Relaxed point defects in AlLiMgZnCd2S6 (P1)

Each is one defect in a periodic cell, named by the atoms that it adds and removes. Nearby atoms may have rearranged, and its site needn't be the most stable one. Unless it was free, the lattice is the bulk crystal's, which may come from another functional.

P in place of one S atom (Al6Cd12Li6Mg6PS35Zn6, charge +1), relaxed in r2SCAN+rVV10:
72
Lattice="-10.3365 -5.9555 0.0086 -0.0292 0.0172 -12.7873 -0.0205 -11.897 -6.3945" pbc="T T T"
S -6.774 -11.712 -16.935
S -3.628 -13.704 -16.808
S -0.109 -7.823 -16.802
S -7.001 -15.764 -16.735
S -3.373 -10.043 -16.629
Cd -8.114 -13.62 -15.944
Zn -4.644 -11.864 -15.942
Cd -0.888 -10.009 -15.919
S -4.833 -11.863 -13.608
S -1.401 -5.989 -13.613
S -8.024 -13.699 -13.398
S -1.123 -10.063 -13.399
S -8.084 -9.985 -13.399
S -4.596 -4.085 -13.396
S -4.655 -7.835 -13.348
Li -3.535 -13.827 -12.797
Al -6.937 -11.824 -12.793
Mg -3.516 -9.951 -12.832
Li -0.079 -7.899 -12.769
Li -7.099 -7.794 -12.843
Al -3.513 -5.969 -12.825
Mg -0.14 -4.029 -12.804
Mg -6.944 -15.791 -12.694
P -9.964 -6.355 -10.605
S -6.853 -11.718 -10.501
S -8.045 -7.419 -10.529
S -3.456 -5.914 -10.524
S -3.665 -13.728 -10.42
S -3.545 -10.098 -10.389
S -0.19 -7.834 -10.38
S -0.316 -4.14 -10.378
S -7.035 -15.867 -10.296
Cd -8.169 -13.732 -9.553
Cd -8.301 -9.818 -9.575
Zn -4.711 -11.918 -9.524
Cd -1.122 -9.979 -9.539
Zn -1.279 -6.023 -9.541
Cd -4.607 -3.868 -9.492
Cd -1.301 -1.947 -9.525
Cd -4.174 -7.972 -9.388
Zn -8.205 -5.41 -9.29
S -4.784 -11.85 -7.205
S -1.367 -5.97 -7.205
S -8.042 -9.993 -7.066
S -8.207 -5.849 -7.083
S -7.999 -13.706 -7.017
S -1.117 -10.087 -6.995
S -4.552 -7.861 -6.958
S -4.575 -4.106 -6.984
S -1.105 -1.892 -6.987
Mg -6.966 -15.854 -6.4
Li -3.5 -13.846 -6.414
Al -6.898 -11.839 -6.425
Li -6.972 -7.89 -6.411
Li -0.048 -7.923 -6.408
Al -3.455 -5.957 -6.361
Mg -0.068 -4.037 -6.368
Al -0.018 -0.023 -6.364
Mg -3.459 -10.005 -6.266
S -10.209 -6.031 -4.096
S -3.356 -5.963 -4.092
S -6.925 -7.774 -4.032
S -0.123 -4.143 -3.944
Zn -1.202 -6.044 -3.158
Zn -8.016 -5.938 -3.243
Cd -1.301 -2.024 -3.24
Cd -8.087 -9.78 -3.149
Cd -4.616 -7.977 -3.121
Cd -4.61 -3.941 -3.139
S -8.186 -5.862 -0.936
S -1.106 -1.913 -0.719
Al -10.279 -6.03 -0.137

P in place of one S atom (Al6Cd12Li6Mg6PS35Zn6, charge +3), loosely relaxed in r2SCAN+rVV10:
72
Lattice="-10.3365 -5.9555 0.0086 -0.0292 0.0172 -12.7873 -0.0205 -11.897 -6.3945" pbc="T T T"
P -8.816 -14.87 -17.691
S -3.694 -13.719 -16.791
S -6.78 -11.722 -16.791
S -3.601 -10.003 -16.71
Zn -4.632 -11.854 -15.852
Cd -1.257 -9.889 -15.901
Cd -7.763 -13.778 -15.728
S -1.31 -5.971 -13.632
S -4.75 -11.897 -13.549
S -8.002 -10.046 -13.358
S -1.128 -9.998 -13.398
S -4.566 -7.821 -13.382
S -4.542 -4.081 -13.405
S -1.114 -1.889 -13.366
S -7.956 -13.795 -13.27
Li -3.48 -13.841 -12.761
Al -0.056 -11.886 -12.802
Li -6.933 -7.92 -12.758
Al -10.347 -5.97 -12.79
Al -3.444 -5.965 -12.841
Mg -0.047 -4.018 -12.777
Al -6.843 -11.862 -12.749
Mg -3.503 -9.939 -12.735
Li -0.099 -7.89 -12.73
S -6.785 -11.855 -10.462
S -3.373 -5.955 -10.543
S -10.273 -5.911 -10.484
S -3.535 -13.689 -10.403
S -6.986 -7.725 -10.377
S -3.649 -10.025 -10.314
S -0.266 -7.825 -10.317
S -0.113 -4.037 -10.348
Cd -8.225 -13.807 -9.971
Cd -1.277 -9.986 -9.556
Zn -1.224 -5.889 -9.587
Cd -1.297 -1.935 -9.6
Zn -4.644 -11.931 -9.483
Cd -8.059 -9.85 -9.543
Cd -4.663 -7.893 -9.479
Zn -8.355 -6.345 -9.347
Cd -4.176 -3.936 -9.341
S -1.392 -5.789 -7.27
S -4.825 -11.961 -7.165
S -8.221 -5.902 -7.142
S -1.099 -1.849 -7.059
S -8.025 -10.078 -7.009
S -1.189 -10.138 -7.043
S -4.525 -7.847 -6.972
S -4.611 -4.121 -6.912
Li -0.356 -7.891 -6.845
S -8.044 -13.827 -6.677
Li -3.489 -13.866 -6.39
Li -6.925 -7.939 -6.422
Al -3.436 -5.988 -6.365
Mg -0.042 -3.95 -6.35
Al -6.863 -11.831 -6.253
Mg -3.533 -10.017 -6.349
Mg -6.924 -4.053 -6.168
S -0.258 -7.885 -4.364
S -6.948 -7.736 -4.061
S -3.222 -6.024 -4.096
S -10.235 -5.94 -4.13
S -0.048 -4.041 -3.922
S -6.922 -4.059 -3.636
Zn -8.15 -6.074 -3.151
Zn -1.072 -5.913 -3.155
Cd -4.313 -3.943 -3.162
Cd -8.024 -9.73 -3.075
Cd -4.669 -7.904 -3.109
Cd -1.207 -1.937 -3.103
Mg -6.891 -4.061 -1.013
S -8.22 -6.052 -0.817

P in place of one S atom (Al6Cd12Li6Mg6PS35Zn6, charge +2, atomic moments summing to 0.6 μB), relaxed in r2SCAN+rVV10:
72
Lattice="-10.3365 -5.9555 0.0086 -0.0292 0.0172 -12.7873 -0.0205 -11.897 -6.3945" pbc="T T T"
S -6.805 -11.768 -16.921
S -7.026 -15.829 -16.755
S -3.605 -13.68 -16.816
S -0.101 -7.82 -16.838
S -3.509 -10.036 -16.674
Cd -8.124 -13.679 -15.915
Zn -4.691 -11.889 -15.922
Cd -1.178 -9.77 -15.845
S -4.822 -11.878 -13.599
S -1.386 -6 -13.623
S -8.026 -13.715 -13.388
S -1.123 -10.068 -13.379
S -8.068 -9.997 -13.387
S -4.626 -7.838 -13.358
S -4.567 -4.081 -13.398
Li -7.05 -7.813 -12.944
Li -3.546 -13.836 -12.777
Al -6.927 -11.842 -12.79
Mg -3.527 -9.964 -12.796
Li -0.069 -7.89 -12.756
Al -3.494 -5.968 -12.827
Mg -0.126 -4.041 -12.827
Mg -6.928 -15.795 -12.693
P -9.914 -6.43 -10.67
S -8.089 -7.496 -10.618
S -6.835 -11.745 -10.5
S -3.452 -5.892 -10.528
S -3.645 -13.727 -10.406
S -3.539 -10.107 -10.365
S -0.179 -7.793 -10.379
S -0.31 -4.092 -10.384
S -7.017 -15.87 -10.302
Cd -1.111 -9.945 -9.556
Cd -8.16 -13.752 -9.549
Zn -4.702 -11.931 -9.505
Cd -8.308 -9.933 -9.524
Zn -1.281 -5.986 -9.548
Cd -4.607 -3.848 -9.509
Cd -4.129 -7.963 -9.398
Cd -1.332 -1.963 -9.438
Zn -8.014 -5.569 -9.256
S -4.783 -11.863 -7.194
S -1.363 -5.953 -7.217
S -8.184 -5.888 -7.066
S -8 -13.717 -7.015
S -1.109 -10.069 -7.004
S -8.034 -10.002 -7.039
S -4.548 -7.845 -6.98
S -4.57 -4.1 -7.005
S -1.099 -1.903 -6.95
Li -0.047 -7.907 -6.451
Mg -6.938 -15.851 -6.436
Li -3.491 -13.841 -6.43
Al -6.893 -11.861 -6.413
Li -6.936 -7.923 -6.395
Al -10.345 -5.988 -6.351
Al -3.45 -5.948 -6.367
Mg -3.468 -9.994 -6.314
Mg -0.057 -4.053 -6.335
S -10.206 -6.01 -4.096
S -3.347 -5.958 -4.096
S -6.957 -7.787 -4.034
S -0.114 -4.131 -3.915
Zn -8.012 -5.929 -3.267
Zn -1.195 -6.032 -3.167
Cd -1.287 -2.007 -3.231
Cd -8.069 -9.809 -3.135
Cd -4.659 -7.928 -3.124
Cd -4.595 -3.938 -3.14
S -8.153 -5.863 -0.957
S -1.082 -1.901 -0.694
Al -10.252 -5.999 -0.212

P in place of one S atom (Al12Cd24Li12Mg12PS71Zn12, charge -1), relaxed in r2SCAN+rVV10:
144
Lattice="-6.9095 -11.8988 -6.3885 6.8978 -11.9125 6.3868 -13.7635 -0.0121 6.4057" pbc="T T T"
Al -6.907 -11.898 -6.384
P -6.783 -11.88 -4.101
Cd -4.654 -15.78 -3.183
Cd -8.098 -13.742 -3.178
Zn -11.537 -11.91 -3.163
Zn -4.716 -11.913 -3.157
Cd -8.013 -9.957 -3.182
Cd -4.726 -7.93 -3.177
S -18.561 -11.885 -0.856
S -8.241 -17.845 -0.815
S -1.348 -17.837 -0.827
S -11.681 -11.879 -0.817
S -4.767 -11.887 -0.785
S -8.236 -5.913 -0.81
S -1.338 -5.92 -0.826
S -1.144 -21.952 -0.679
S -1.102 -1.872 -0.676
S -4.547 -19.734 -0.617
S -11.472 -16.013 -0.608
S -4.582 -16.004 -0.633
S -14.881 -13.777 -0.612
S -8.002 -13.784 -0.59
S -1.085 -13.782 -0.607
S -14.917 -10.055 -0.613
S -8.02 -10.035 -0.592
S -1.119 -10.045 -0.614
S -11.437 -7.818 -0.607
S -4.54 -7.825 -0.626
S -4.57 -4.096 -0.62
Mg -3.481 -21.868 0.049
Li -6.95 -19.803 0.002
Li -0.08 -19.823 0.014
Al -3.459 -17.855 -0.019
Mg -6.953 -15.905 0.015
Mg -0.058 -15.925 0.036
Li -3.501 -13.854 -0.009
Li -17.296 -13.829 0.031
Li -10.396 -13.849 -0.007
Al -13.783 -11.905 -0.005
Al -6.895 -11.905 -0.031
Mg -10.378 -9.961 0.023
Mg -3.502 -9.964 0.023
Li -6.948 -7.891 -0.014
Li -0.059 -7.884 -0.002
Al -3.447 -5.958 -0.019
Mg -6.936 -4.004 0.041
Mg -0.072 -3.978 0.048
Mg -17.294 -9.995 0.07
S -10.245 -17.858 2.279
S -3.356 -17.837 2.267
S -13.673 -11.891 2.279
S -6.787 -11.889 2.269
S 0.099 -11.889 2.271
S -10.238 -5.922 2.279
S -3.347 -5.941 2.267
S -7.024 -19.695 2.393
S -0.159 -19.676 2.402
S -17.3 -13.736 2.424
S -10.464 -13.747 2.391
S -3.567 -13.74 2.388
S -13.886 -7.779 2.396
S -7.016 -7.778 2.384
S -0.12 -7.797 2.39
S -3.578 -1.852 2.405
S -3.578 -21.914 2.476
S -13.883 -15.99 2.469
S -7.013 -15.986 2.455
S -0.121 -15.964 2.466
S -17.297 -10.032 2.499
S -10.457 -10.02 2.461
S -3.559 -10.022 2.461
S -7.006 -4.072 2.469
S -0.143 -4.078 2.473
Cd -8.062 -21.788 3.238
Cd -11.587 -19.822 3.25
Cd -4.686 -19.803 3.237
Zn -14.983 -17.876 3.24
Zn -8.095 -17.874 3.235
Zn -1.207 -17.86 3.238
Cd -11.49 -15.842 3.24
Cd -4.616 -15.831 3.221
Cd 2.284 -15.833 3.228
Cd -8.12 -13.847 3.203
Cd -1.238 -13.842 3.236
Zn -11.53 -11.917 3.234
Zn -4.647 -11.915 3.224
Zn 2.252 -11.916 3.229
Cd -8.05 -9.883 3.201
Cd -1.162 -9.882 3.23
Cd -11.558 -7.889 3.241
Cd -4.682 -7.896 3.221
Cd 2.215 -7.89 3.235
Zn -14.976 -5.964 3.242
Zn -8.09 -5.96 3.238
Zn -1.195 -5.968 3.232
Cd -11.506 -3.909 3.248
Cd -4.6 -3.928 3.242
Cd -8.125 -1.942 3.239
Cd -14.99 -13.861 3.26
Cd -14.919 -9.87 3.25
S -8.228 -17.849 5.573
S -11.66 -11.89 5.572
S -4.769 -11.887 5.561
S 2.122 -11.885 5.567
S -8.223 -5.931 5.576
S -8.006 -10.057 5.747
S -11.425 -19.754 5.785
S -11.453 -16.023 5.779
S -4.569 -16.008 5.759
S -7.974 -13.788 5.75
S -1.082 -13.782 5.774
S -1.112 -10.058 5.766
S -11.418 -7.828 5.78
S -4.531 -7.834 5.76
S -11.455 -4.098 5.783
Li -6.943 -19.814 6.392
Al -10.333 -17.882 6.394
Al -3.444 -17.861 6.383
Mg -6.937 -15.925 6.409
Li -10.38 -13.862 6.376
Li -3.49 -13.857 6.371
Li 3.418 -13.852 6.402
Al -13.764 -11.915 6.394
Al -6.882 -11.914 6.359
Al 0.017 -11.911 6.379
Mg -10.373 -9.967 6.414
Mg -3.483 -9.965 6.408
Li -6.936 -7.901 6.374
Al -10.33 -5.952 6.395
Al -3.435 -5.967 6.384
Mg -6.931 -4.014 6.429
S -6.777 -11.898 8.634
S -10.232 -17.865 8.675
S 0.105 -11.896 8.66
S -10.226 -5.934 8.675
S -6.997 -15.989 8.834
S -10.456 -13.753 8.764
S -3.553 -13.752 8.757
S -10.449 -10.032 8.838
S -3.545 -10.029 8.831
S -6.999 -7.793 8.761
Cd -8.118 -13.857 9.607
Zn -4.626 -11.925 9.61
Cd -8.044 -9.888 9.608

P in place of one S atom (Al12Cd24Li12Mg12PS71Zn12, atomic moments summing to 0.6 μB), relaxed in r2SCAN+rVV10:
144
Lattice="-6.9095 -11.8988 -6.3885 6.8978 -11.9125 6.3868 -13.7635 -0.0121 6.4057" pbc="T T T"
P -6.762 -11.867 -4.138
Cd -4.616 -15.819 -3.173
Zn -11.573 -11.902 -3.16
Cd -4.716 -7.921 -3.171
Cd -8.177 -13.788 -3.091
Zn -4.683 -11.996 -3.142
Cd -8.131 -9.98 -3.145
S -18.545 -11.887 -0.866
S -8.234 -17.827 -0.82
S -1.342 -17.839 -0.829
S -11.678 -11.884 -0.823
S -4.774 -11.896 -0.791
S -8.233 -5.932 -0.816
S -1.334 -5.918 -0.826
S -1.143 -21.939 -0.679
S -1.1 -1.866 -0.656
S -4.551 -19.732 -0.627
S -11.467 -15.999 -0.625
S -4.576 -16.009 -0.631
S -14.876 -13.782 -0.616
S -7.994 -13.772 -0.575
S -1.089 -13.781 -0.61
S -14.91 -10.052 -0.614
S -1.126 -10.052 -0.627
S -8.026 -10.05 -0.595
S -11.437 -7.826 -0.611
S -4.537 -7.823 -0.627
S -4.574 -4.092 -0.625
Li -0.073 -19.815 -0.006
Al -3.452 -17.865 -0.023
Mg -6.939 -15.916 0.035
Mg -0.055 -15.923 0.03
Li -3.495 -13.863 -0.002
Li -17.282 -13.844 0.008
Li -10.405 -13.847 0.01
Al -13.785 -11.909 -0.009
Al -6.883 -11.895 0.009
Mg -17.283 -9.981 0.038
Mg -10.394 -9.963 0.041
Mg -3.498 -9.963 0.026
Li -6.943 -7.896 -0.01
Li -0.059 -7.89 -0.013
Al -3.445 -5.948 -0.026
Mg -6.943 -4.008 0.027
Mg -0.056 -3.986 0.021
S -10.242 -17.849 2.271
S -3.354 -17.843 2.261
S -13.679 -11.885 2.275
S -6.788 -11.886 2.292
S 0.091 -11.884 2.275
S -10.237 -5.937 2.278
S -3.34 -5.929 2.259
S -0.164 -19.77 2.398
S -7.031 -19.692 2.381
S -17.281 -13.77 2.403
S -10.462 -13.743 2.399
S -3.563 -13.745 2.387
S -13.916 -7.799 2.398
S -7.005 -7.782 2.381
S -0.119 -7.753 2.379
S -3.57 -1.82 2.384
S -3.623 -21.911 2.45
S -13.879 -15.996 2.467
S -7.006 -15.981 2.464
S -0.122 -16.019 2.462
S -17.367 -10.074 2.476
S -10.453 -10.021 2.471
S -3.556 -10.019 2.457
S -7.001 -4.069 2.46
S -0.126 -4.01 2.464
Cd -8.064 -21.783 3.234
Cd -11.577 -19.81 3.241
Cd -4.706 -19.78 3.24
Zn -14.981 -17.877 3.24
Zn -8.096 -17.871 3.233
Zn -1.21 -17.915 3.234
Cd -11.488 -15.84 3.242
Cd -4.606 -15.832 3.229
Cd 2.281 -15.839 3.223
Cd -8.124 -13.851 3.23
Cd -1.23 -13.866 3.224
Zn -11.533 -11.916 3.239
Zn -4.635 -11.917 3.229
Zn 2.246 -11.916 3.224
Cd -14.961 -9.891 3.24
Cd -8.049 -9.872 3.225
Cd -1.157 -9.857 3.221
Cd -11.578 -7.896 3.237
Cd -4.674 -7.891 3.226
Cd 2.212 -7.897 3.228
Zn -14.983 -5.97 3.242
Zn -8.084 -5.965 3.232
Zn -1.194 -5.931 3.232
Cd -11.499 -3.924 3.239
Cd -4.602 -3.928 3.229
Cd -8.133 -1.948 3.238
Cd -14.965 -13.865 3.262
S -8.223 -17.85 5.569
S -11.661 -11.893 5.574
S -4.771 -11.89 5.562
S 2.118 -11.888 5.56
S -8.216 -5.935 5.566
S -11.427 -19.748 5.783
S -11.452 -16.022 5.779
S -4.566 -16.014 5.765
S -7.976 -13.788 5.767
S -1.08 -13.784 5.76
S -8.005 -10.059 5.763
S -1.111 -10.057 5.755
S -11.42 -7.829 5.773
S -4.524 -7.828 5.761
S -11.447 -4.104 5.779
Li -6.943 -19.812 6.392
Al -10.328 -17.878 6.387
Al -3.442 -17.868 6.381
Mg -6.935 -15.927 6.415
Li -10.381 -13.863 6.385
Li -3.487 -13.86 6.364
Li 3.406 -13.85 6.373
Al -13.763 -11.917 6.397
Al -6.879 -11.916 6.369
Al 0.012 -11.912 6.371
Mg -10.376 -9.968 6.413
Mg -3.481 -9.966 6.401
Mg 3.411 -9.967 6.408
Li -6.929 -7.902 6.372
Li -0.045 -7.901 6.378
Al -10.321 -5.961 6.383
Al -3.434 -5.958 6.376
Mg -6.927 -4.019 6.426
S -6.773 -11.9 8.649
S -10.24 -17.876 8.673
S 0.088 -11.902 8.656
S -10.222 -5.95 8.667
S -6.998 -15.996 8.844
S -10.456 -13.757 8.776
S -3.555 -13.763 8.752
S -10.447 -10.036 8.84
S -3.544 -10.025 8.827
S -6.99 -7.787 8.761
Cd -8.116 -13.862 9.601
Zn -4.614 -11.927 9.586
Cd -8.041 -9.881 9.585
Al -6.852 -11.907 12.707
